Relaxed point defects in Hf3Ge2 (P4/mbm)

Each is one defect in a periodic cell, named by the atoms that it adds and removes. Nearby atoms may have rearranged, and its site needn't be the most stable one. Unless it was free, the lattice is the bulk crystal's, which may come from another functional.

In in place of one Ge atom (Ge23Hf36In), relaxed in r2SCAN:
60
Lattice="7.1151 7.1151 0 -7.1151 7.1151 0 0 0 11.1098" pbc="T T T"
Ge 0.932 2.625 0
Hf -3.558 3.569 0
Ge -0.933 4.49 0
Ge -4.495 6.177 0
In 2.634 6.192 0
Hf -7.103 7.115 0
Hf -0.057 7.135 0
Ge -2.64 8.033 0
Ge 4.509 8.066 0
Ge 0.933 9.741 0
Hf -3.537 10.616 0
Ge -0.931 11.606 0
Hf -1.211 2.347 1.859
Hf 1.158 4.716 1.89
Hf -2.353 5.901 1.85
Hf 4.84 5.908 1.893
Hf -4.772 8.32 1.85
Hf 2.35 8.398 1.893
Hf -1.209 9.464 1.854
Hf 1.211 11.884 1.855
Ge 0.932 2.615 3.717
Hf -3.56 3.56 3.723
Ge -0.943 4.489 3.717
Ge -4.488 6.185 3.703
Ge 2.627 6.185 3.671
Hf -7.112 7.113 3.723
Hf -0.004 7.116 3.705
Ge -2.629 8.044 3.698
Ge 4.492 8.05 3.714
Ge 0.923 9.751 3.726
Hf -3.557 10.669 3.705
Ge -0.922 11.595 3.726
Hf -1.206 2.352 5.555
Hf 1.219 4.776 5.555
Hf -2.353 5.916 5.555
Hf 4.756 5.907 5.555
Hf -4.757 8.319 5.555
Hf 2.35 8.313 5.555
Hf -1.223 9.45 5.555
Hf 1.219 11.891 5.555
Ge 0.932 2.615 7.392
Hf -3.56 3.56 7.386
Ge -0.943 4.489 7.392
Ge -4.488 6.185 7.407
Ge 2.627 6.185 7.439
Hf -7.112 7.113 7.386
Hf -0.004 7.116 7.405
Ge -2.629 8.044 7.412
Ge 4.492 8.05 7.396
Ge 0.923 9.751 7.384
Hf -3.557 10.669 7.405
Ge -0.922 11.595 7.384
Hf 1.158 4.716 9.22
Hf 4.84 5.908 9.217
Hf 2.35 8.398 9.217
Hf -1.211 2.347 9.251
Hf -2.353 5.901 9.259
Hf -4.772 8.32 9.259
Hf -1.209 9.464 9.256
Hf 1.211 11.884 9.255
